Relaxed structures from a DFT study of an O dangling bond (backed by one Si) near the interface of SiO2 on Si0.75Ge0.25(001) strained to Si

They can include metastable forms and reference structures, such as a clean host or a free molecule. Learned potentials proposed many of the starting structures, and made any amorphous part.

A periodic cell (Ge20H5O69Si113, charge -1), relaxed in HSE06:
207
Lattice="10.8886 0 0 0 10.8886 0 0.5327 0.1803 30.2467" pbc="T T T"
O 2.83 8.201 0.183
O 8.317 2.724 0.303
Si 4.414 4.12 0.606
Si 1.673 7.1 0.599
Si 3.951 9.324 0.639
Si 1.286 1.285 0.704
Si 7.251 1.569 0.794
Si 7.469 7.389 0.789
Si 9.165 9.116 0.755
Si 9.421 3.799 0.889
Si 2.834 5.419 1.844
Si 2.822 0.039 1.973
Si 8.305 5.535 2.016
Si 0.106 8.198 1.972
Si 5.591 8.21 1.957
Si 5.668 2.775 2.054
Si 8.304 10.852 2.111
Si 0.054 2.61 2.182
Si 4.209 1.407 3.326
Si 1.514 4.074 3.313
Si 4.21 6.779 3.263
Si 1.474 9.552 3.347
Si 6.98 4.15 3.414
Si 9.705 6.815 3.391
Si 6.863 9.555 3.417
Si 9.622 1.284 3.528
Si 2.877 2.764 4.712
Si 2.876 8.174 4.654
Si 8.303 8.194 4.719
Ge 5.509 0.028 4.787
Si 8.311 2.76 4.78
Ge 0.15 5.411 4.759
Ge 5.525 5.451 4.758
Ge 0.129 10.819 4.846
Ge 1.541 6.836 6.131
Ge 6.947 6.843 6.15
Si 4.157 9.502 6.139
Ge 1.522 1.399 6.153
Ge 6.931 1.413 6.177
Si 4.185 4.08 6.165
Si 9.665 4.062 6.177
Si 9.611 9.481 6.198
Si 5.548 2.76 7.55
Si 2.867 5.448 7.546
Si 8.307 5.43 7.52
Si 5.543 8.198 7.528
Si 11.005 8.154 7.531
Si 2.848 10.873 7.53
Si 8.292 10.889 7.548
Si 11.013 2.728 7.557
Si 4.185 1.382 8.868
Si 9.636 1.374 8.915
Si 1.511 4.071 8.893
Si 6.951 4.085 8.896
Si 4.203 6.834 8.908
Si 9.651 6.793 8.878
Si 1.478 9.515 8.883
Si 6.915 9.537 8.893
Si 8.294 8.163 10.213
Si 2.881 2.74 10.264
Si 8.296 2.747 10.289
Ge 5.573 5.44 10.285
Ge 11.001 5.406 10.271
Si 2.847 8.202 10.271
Ge 5.524 10.912 10.268
Ge 10.993 10.86 10.289
Si 9.593 9.472 11.639
Ge 1.532 1.371 11.673
Ge 6.889 1.418 11.704
Si 4.216 4.068 11.685
Si 9.65 4.065 11.699
Ge 1.511 6.795 11.675
Ge 6.974 6.834 11.692
Si 4.159 9.569 11.677
Si 11.032 2.718 13.037
Si 10.93 8.109 13.007
Si 5.548 8.237 12.988
Si 8.222 10.818 12.981
Si 2.91 5.429 13.061
Si 8.33 5.43 13.09
Si 2.854 10.903 13.128
Si 5.53 2.785 13.157
Si 9.605 1.287 14.239
Si 1.415 9.437 14.314
Si 1.548 4.054 14.392
Si 4.264 6.884 14.361
Si 6.872 9.524 14.418
Si 6.97 4.137 14.495
Si 9.636 6.803 14.49
Si 4.175 1.42 14.551
Si 10.889 10.757 15.585
Si 8.373 2.65 15.681
Si 2.803 8.156 15.687
Ge 11.083 5.407 15.795
Ge 5.767 5.746 15.835
Si 8.25 8.211 15.796
Si 3.006 2.969 15.933
Ge 5.572 10.916 15.89
O 1.05 0.891 16.309
Si 10.072 3.615 16.964
Si 7.292 1.168 17.135
Si 4.197 4.597 17.064
Si 1.805 6.573 17.104
Si 3.956 9.608 17.082
Si 9.403 9.751 17.076
O 2.305 2.624 17.423
Si 0.8 2.004 17.465
Ge 6.929 7.175 17.51
O 3.019 5.606 17.613
O 8.357 10.903 17.612
H 3.015 10.538 17.759
O 5.024 3.977 18.31
H 9.61 4.014 18.301
O 6.799 2.026 18.421
O 1.085 7.221 18.402
O 9.978 8.95 18.377
Si 5.324 8.568 18.618
O 11.182 1.228 18.775
Si 6.305 3.408 19.108
O 7.535 4.476 19.133
O 9.583 6.422 19.171
Si 10.624 7.676 19.157
Si 8.014 6.015 19.394
O 5.922 9.86 19.439
O 4.733 7.541 19.747
Si 10.94 1.28 20.387
O 5.821 3.118 20.59
O 11.036 8.162 20.63
O 9.338 1.185 20.725
O 0.687 2.634 20.892
Si 5.63 10.421 20.945
O 0.705 10.784 20.949
O 4.659 0.805 20.984
O 7.767 6.309 20.975
O 3.24 2.982 21.222
Si 4.537 7.678 21.364
Si 4.673 2.361 21.461
O 7.049 10.863 21.546
Si 10.943 9.458 21.599
O 1.596 4.946 21.651
O 3.029 7.253 21.708
Si 8.597 0.255 21.832
O 4.901 9.214 21.75
O 9.364 9.719 21.858
Si 1.772 3.296 21.962
O 5.552 6.725 22.166
Si 7.019 6.124 22.413
Si 2.331 6.038 22.553
O 6.957 4.576 22.88
O 5.251 2.5 22.969
O 0.793 9.161 22.99
O 8.717 0.954 23.271
O 3.539 5.314 23.34
O 1.635 2.846 23.42
O 7.725 6.973 23.599
O 1.372 6.709 23.671
Si 6.185 3.494 23.826
Si 0.685 8.067 24.168
O 10.037 7.759 24.485
Si 8.104 1.237 24.723
O 7.221 2.585 24.672
O 5.309 4.311 24.907
Si 3.935 5.157 24.872
Si 8.602 7.237 24.93
O 7.21 10.839 25.187
O 4.202 6.634 25.49
O 1.358 8.651 25.5
O 9.341 1.467 25.734
O 2.755 4.45 25.684
O 8.738 5.842 25.758
O 7.973 8.389 25.895
O 5.465 8.894 26.017
H 2.852 10.607 26.108
Si 6.921 9.59 26.175
O 0.783 2.709 26.414
Si 4.582 7.68 26.643
Si 2.159 9.437 26.653
Si 10.186 2.255 26.848
Si 2.059 3.597 26.824
O 9.369 3.62 27.22
Si 9.001 5.201 27.217
O 3.252 8.378 27.261
O 3.177 2.633 27.502
O 5.374 4.152 27.662
O 6.982 10.203 27.687
O 5.415 6.845 27.776
O 1.112 9.947 27.792
O 10.229 6.028 27.911
O 5.401 1.456 27.999
O 1.635 4.682 27.954
O 10.356 1.185 28.076
O 7.648 5.405 28.08
Si 4.597 2.841 28.218
Si 6.061 5.466 28.327
Si 6.182 0.245 28.736
Si 0.591 5.528 28.813
Si 11.036 10.78 28.78
O 9.936 9.765 29.43
O 1.398 6.744 29.521
H 7.728 7.316 29.606
O 5.132 10.206 29.559
O 7.229 0.944 29.744
O 4.409 3.155 29.808
O 10.866 4.549 29.932
O 5.792 5.378 29.938
H 2.381 2.419 29.994
O 0.967 0.371 30.09

A periodic cell (Ge20H5O69Si113, net moment 1 μB), relaxed in HSE06:
207
Lattice="10.8886 0 0 0 10.8886 0 0.5327 0.1803 30.2467" pbc="T T T"
O 2.828 8.199 0.181
O 8.323 2.719 0.296
Si 4.413 4.122 0.61
Si 1.669 7.101 0.597
Si 3.949 9.322 0.635
Si 1.286 1.28 0.701
Si 9.16 9.113 0.749
Si 7.252 1.568 0.782
Si 7.467 7.383 0.781
Si 9.431 3.792 0.875
Si 2.832 5.42 1.847
Si 2.824 0.038 1.973
Si 8.312 5.532 2.006
Si 0.103 8.201 1.972
Si 5.591 8.207 1.954
Si 5.673 2.775 2.053
Si 8.303 10.851 2.107
Si 0.059 2.608 2.18
Si 4.211 1.407 3.321
Si 1.514 4.074 3.311
Si 4.21 6.78 3.259
Si 1.475 9.552 3.342
Si 6.987 4.15 3.405
Si 9.706 6.814 3.385
Si 6.862 9.553 3.411
Si 9.622 1.284 3.52
Si 2.879 2.764 4.713
Si 2.877 8.174 4.657
Si 8.303 8.192 4.719
Ge 5.511 0.028 4.786
Si 8.313 2.76 4.781
Ge 0.151 5.411 4.759
Ge 5.53 5.453 4.755
Ge 0.13 10.82 4.845
Ge 1.523 1.398 6.149
Ge 1.541 6.835 6.129
Ge 6.948 6.843 6.147
Si 4.159 9.504 6.136
Ge 6.933 1.411 6.174
Si 4.19 4.08 6.158
Si 9.667 4.062 6.173
Si 9.613 9.481 6.194
Si 2.871 5.448 7.546
Si 8.31 5.43 7.522
Si 5.545 8.199 7.53
Si 11.008 8.155 7.532
Si 2.85 10.874 7.532
Si 8.295 10.889 7.549
Si 11.015 2.729 7.559
Si 5.55 2.761 7.551
Si 4.188 1.384 8.866
Si 9.638 1.374 8.913
Si 1.515 4.071 8.891
Si 6.954 4.085 8.894
Si 4.205 6.835 8.906
Si 9.654 6.794 8.876
Si 1.482 9.515 8.882
Si 6.918 9.537 8.891
Si 8.297 8.163 10.216
Si 2.884 2.74 10.267
Si 8.299 2.747 10.292
Ge 5.576 5.442 10.287
Ge 11.005 5.408 10.272
Si 2.85 8.202 10.275
Ge 5.527 10.914 10.27
Ge 10.997 10.861 10.291
Si 9.597 9.473 11.638
Ge 1.536 1.371 11.672
Ge 6.891 1.419 11.705
Si 4.22 4.069 11.685
Si 9.654 4.066 11.698
Ge 1.514 6.796 11.676
Ge 6.978 6.834 11.693
Si 4.163 9.57 11.676
Si 11.037 2.719 13.038
Si 10.934 8.111 13.009
Si 5.552 8.238 12.991
Si 8.227 10.819 12.983
Si 2.915 5.431 13.064
Si 8.334 5.431 13.092
Si 2.858 10.904 13.131
Si 5.532 2.787 13.16
Si 9.611 1.289 14.239
Si 1.42 9.438 14.314
Si 1.552 4.055 14.392
Si 4.267 6.887 14.364
Si 6.876 9.526 14.419
Si 6.974 4.138 14.495
Si 9.639 6.804 14.49
Si 4.179 1.42 14.552
Si 10.892 10.755 15.586
Si 8.376 2.65 15.68
Si 2.808 8.159 15.691
Ge 11.089 5.41 15.795
Ge 5.771 5.748 15.837
Si 8.253 8.211 15.797
Si 3.013 2.973 15.933
Ge 5.577 10.916 15.893
O 1.052 0.883 16.321
Si 10.072 3.62 16.959
Si 7.298 1.167 17.134
Si 4.203 4.6 17.067
Si 1.81 6.573 17.107
Si 3.959 9.611 17.086
Si 9.405 9.749 17.076
O 2.308 2.63 17.423
Si 0.802 2.013 17.457
Ge 6.931 7.179 17.509
O 3.023 5.605 17.621
O 8.364 10.906 17.617
H 3.02 10.541 17.768
O 5.025 3.979 18.318
H 9.618 4.012 18.302
O 6.805 2.026 18.421
O 1.091 7.217 18.409
O 9.986 8.955 18.38
Si 5.329 8.572 18.621
O 11.197 1.258 18.788
Si 6.314 3.411 19.101
O 7.541 4.48 19.136
O 9.586 6.423 19.175
Si 10.627 7.676 19.154
Si 8.014 6.022 19.39
O 5.923 9.863 19.449
O 4.742 7.543 19.755
Si 10.925 1.266 20.384
O 5.832 3.115 20.588
O 11.039 8.158 20.633
O 9.33 1.187 20.726
O 0.664 2.62 20.94
O 4.651 0.803 20.999
O 7.762 6.32 20.971
Si 5.631 10.42 20.953
O 0.699 10.786 20.957
O 3.254 2.987 21.223
Si 4.552 7.679 21.369
Si 4.698 2.358 21.46
Si 10.935 9.451 21.6
O 7.041 10.881 21.56
O 1.596 4.962 21.65
O 3.038 7.26 21.718
Si 8.592 0.254 21.838
O 4.912 9.213 21.765
Si 1.791 3.334 21.877
O 9.355 9.717 21.85
O 5.546 6.71 22.178
Si 7.025 6.123 22.411
Si 2.335 6.062 22.561
O 6.976 4.571 22.87
O 5.236 2.522 22.976
O 0.784 9.165 22.993
O 8.732 0.954 23.275
O 3.508 5.277 23.344
O 1.626 2.844 23.374
O 7.725 6.972 23.599
O 1.362 6.712 23.669
Si 6.199 3.504 23.825
Si 0.676 8.074 24.175
O 10.032 7.758 24.49
Si 8.104 1.229 24.726
O 7.22 2.578 24.665
O 5.329 4.339 24.899
Si 3.935 5.148 24.879
Si 8.597 7.234 24.934
O 7.207 10.831 25.177
O 4.152 6.626 25.497
O 1.36 8.655 25.499
O 2.766 4.374 25.648
O 9.339 1.466 25.736
O 8.736 5.837 25.757
O 7.966 8.385 25.897
O 5.458 8.879 25.994
H 2.845 10.616 26.106
Si 6.91 9.583 26.167
O 0.775 2.709 26.406
Si 4.568 7.679 26.639
Si 2.155 9.446 26.655
Si 2.052 3.591 26.834
Si 10.177 2.255 26.857
O 9.365 3.621 27.223
Si 8.989 5.201 27.22
O 3.25 8.39 27.264
O 3.152 2.628 27.535
O 5.345 4.152 27.66
O 6.963 10.201 27.676
O 5.404 6.841 27.763
O 1.106 9.954 27.789
O 1.63 4.719 27.914
O 10.21 6.032 27.921
O 5.389 1.456 27.997
O 10.353 1.19 28.084
O 7.63 5.396 28.071
Si 4.584 2.836 28.231
Si 6.044 5.462 28.322
Si 6.174 0.244 28.731
Si 0.585 5.534 28.806
Si 11.031 10.779 28.783
O 9.929 9.762 29.425
O 1.391 6.745 29.522
H 7.723 7.312 29.597
O 5.128 10.206 29.556
O 7.227 0.944 29.733
O 4.409 3.148 29.82
O 10.883 4.527 29.913
O 5.78 5.38 29.933
H 2.376 2.409 29.984
O 0.96 0.364 30.096

A periodic cell (Ge20H5O69Si113, charge +1, net moment 2 μB), relaxed in HSE06:
207
Lattice="10.8886 0 0 0 10.8886 0 0.5327 0.1803 30.2467" pbc="T T T"
O 2.824 8.194 0.179
O 8.328 2.712 0.287
Si 4.41 4.122 0.611
Si 1.665 7.097 0.593
Si 3.946 9.316 0.632
Si 1.286 1.272 0.7
Si 9.154 9.107 0.743
Si 7.251 1.564 0.768
Si 7.463 7.375 0.77
Si 9.441 3.783 0.858
Si 2.829 5.418 1.85
Si 2.825 0.034 1.974
Si 8.318 5.526 1.993
Si 0.1 8.201 1.971
Si 5.591 8.2 1.95
Si 5.676 2.773 2.05
Si 8.3 10.847 2.102
Si 0.063 2.604 2.179
Si 4.214 1.405 3.315
Si 1.514 4.071 3.309
Si 4.21 6.778 3.255
Si 1.475 9.549 3.337
Si 6.993 4.148 3.395
Si 9.706 6.809 3.377
Si 6.861 9.549 3.405
Si 9.62 1.282 3.511
Si 2.881 2.761 4.713
Si 2.878 8.172 4.66
Si 8.304 8.189 4.717
Si 8.314 2.758 4.782
Ge 0.152 5.41 4.758
Ge 5.535 5.452 4.751
Ge 0.13 10.818 4.844
Ge 5.513 10.916 4.784
Ge 1.524 1.396 6.144
Ge 1.543 6.832 6.126
Ge 6.95 6.841 6.143
Si 4.163 9.504 6.132
Ge 6.935 1.408 6.169
Si 4.195 4.08 6.151
Si 9.67 4.062 6.169
Si 9.615 9.479 6.188
Si 2.876 5.446 7.547
Si 8.314 5.43 7.523
Si 5.547 8.199 7.531
Si 11.012 8.154 7.534
Si 2.854 10.873 7.534
Si 11.018 2.729 7.56
Si 5.554 2.761 7.551
Si 8.298 10.888 7.551
Si 4.192 1.385 8.863
Si 9.642 1.374 8.91
Si 1.52 4.07 8.888
Si 6.958 4.084 8.891
Si 4.209 6.834 8.903
Si 9.657 6.794 8.875
Si 1.486 9.515 8.879
Si 6.923 9.536 8.89
Si 8.301 8.164 10.219
Si 2.89 2.741 10.27
Si 8.304 2.748 10.294
Ge 5.582 5.443 10.288
Ge 11.012 5.41 10.274
Si 2.854 8.203 10.277
Ge 5.534 10.915 10.273
Ge 11.003 10.863 10.293
Si 9.603 9.475 11.637
Ge 1.542 1.371 11.671
Ge 6.899 1.42 11.706
Si 4.226 4.071 11.683
Si 9.66 4.067 11.695
Ge 1.519 6.799 11.677
Ge 6.983 6.835 11.692
Si 4.168 9.571 11.675
Si 11.045 2.721 13.038
Si 10.94 8.117 13.013
Si 5.558 8.24 12.992
Si 8.237 10.822 12.987
Si 2.923 5.435 13.064
Si 8.341 5.433 13.092
Si 2.866 10.906 13.133
Si 5.539 2.789 13.161
Si 9.625 1.291 14.242
Si 1.429 9.442 14.318
Si 1.56 4.059 14.387
Si 4.274 6.89 14.366
Si 6.882 9.528 14.418
Si 6.98 4.141 14.494
Si 9.646 6.806 14.489
Si 4.187 1.421 14.551
Si 10.899 10.755 15.595
Si 8.382 2.651 15.676
Si 2.815 8.162 15.696
Ge 11.099 5.416 15.792
Ge 5.78 5.752 15.838
Si 8.255 8.209 15.797
Si 3.025 2.982 15.926
Ge 5.584 10.917 15.894
O 1.051 0.862 16.368
Si 10.075 3.627 16.951
Si 7.309 1.166 17.13
Si 4.212 4.605 17.066
Si 1.819 6.575 17.109
Si 3.966 9.616 17.09
Si 9.407 9.744 17.073
O 2.316 2.644 17.416
Si 0.81 2.032 17.459
Ge 6.934 7.183 17.509
O 3.031 5.605 17.626
O 8.377 10.908 17.62
H 3.03 10.548 17.774
O 5.028 3.978 18.322
H 9.627 4.018 18.297
O 6.816 2.027 18.418
O 1.098 7.212 18.414
O 9.996 8.957 18.382
Si 5.336 8.577 18.624
O 0.346 1.341 18.837
Si 6.326 3.413 19.09
O 7.549 4.483 19.135
O 9.591 6.422 19.177
Si 10.632 7.675 19.151
Si 8.016 6.028 19.384
O 5.932 9.867 19.458
O 4.75 7.552 19.765
Si 10.917 1.264 20.41
O 5.849 3.111 20.582
O 11.043 8.152 20.635
O 9.327 1.199 20.74
O 4.64 0.803 21.004
O 7.758 6.329 20.966
Si 5.635 10.425 20.957
O 0.693 10.782 20.964
O 0.645 2.595 21.072
O 3.271 2.999 21.214
Si 4.571 7.686 21.377
Si 4.725 2.355 21.451
O 1.6 5.001 21.625
Si 10.921 9.443 21.598
O 7.032 10.916 21.571
O 3.052 7.286 21.737
Si 8.587 0.256 21.846
Si 1.826 3.399 21.8
O 4.936 9.215 21.781
O 9.339 9.715 21.831
O 5.539 6.692 22.188
Si 7.029 6.12 22.406
Si 2.336 6.099 22.566
O 6.99 4.562 22.856
O 5.218 2.541 22.976
O 0.763 9.173 22.998
O 8.749 0.941 23.289
O 3.462 5.241 23.343
O 1.643 2.902 23.367
O 7.723 6.966 23.598
O 1.343 6.72 23.664
Si 6.207 3.51 23.818
Si 0.659 8.084 24.182
O 10.021 7.76 24.498
Si 8.095 1.217 24.731
O 7.214 2.567 24.653
O 5.34 4.362 24.881
Si 3.926 5.133 24.88
Si 8.586 7.229 24.939
O 7.192 10.822 25.169
O 4.099 6.611 25.5
O 1.357 8.66 25.498
O 2.775 4.294 25.614
O 9.324 1.461 25.748
O 8.734 5.831 25.757
O 7.951 8.377 25.899
O 5.441 8.861 25.972
H 2.84 10.62 26.106
Si 6.889 9.572 26.16
O 0.761 2.7 26.393
Si 4.547 7.672 26.631
Si 2.149 9.451 26.658
Si 2.038 3.579 26.836
Si 10.164 2.251 26.867
O 9.362 3.622 27.227
Si 8.975 5.199 27.225
O 3.241 8.393 27.265
O 3.119 2.622 27.568
O 5.311 4.147 27.654
O 5.387 6.831 27.747
O 6.938 10.194 27.665
O 1.098 9.958 27.787
O 1.612 4.753 27.86
O 10.182 6.036 27.94
O 5.369 1.452 27.993
O 10.349 1.194 28.094
O 7.607 5.381 28.061
Si 4.564 2.829 28.241
Si 6.023 5.454 28.314
Si 6.161 0.242 28.725
Si 0.576 5.536 28.796
Si 11.025 10.778 28.787
O 9.922 9.759 29.421
O 1.387 6.737 29.52
H 7.715 7.305 29.588
O 5.12 10.204 29.556
O 7.221 0.946 29.718
O 4.406 3.14 29.831
O 10.903 4.5 29.893
O 5.765 5.379 29.925
H 2.373 2.4 29.982
O 0.954 0.356 30.102
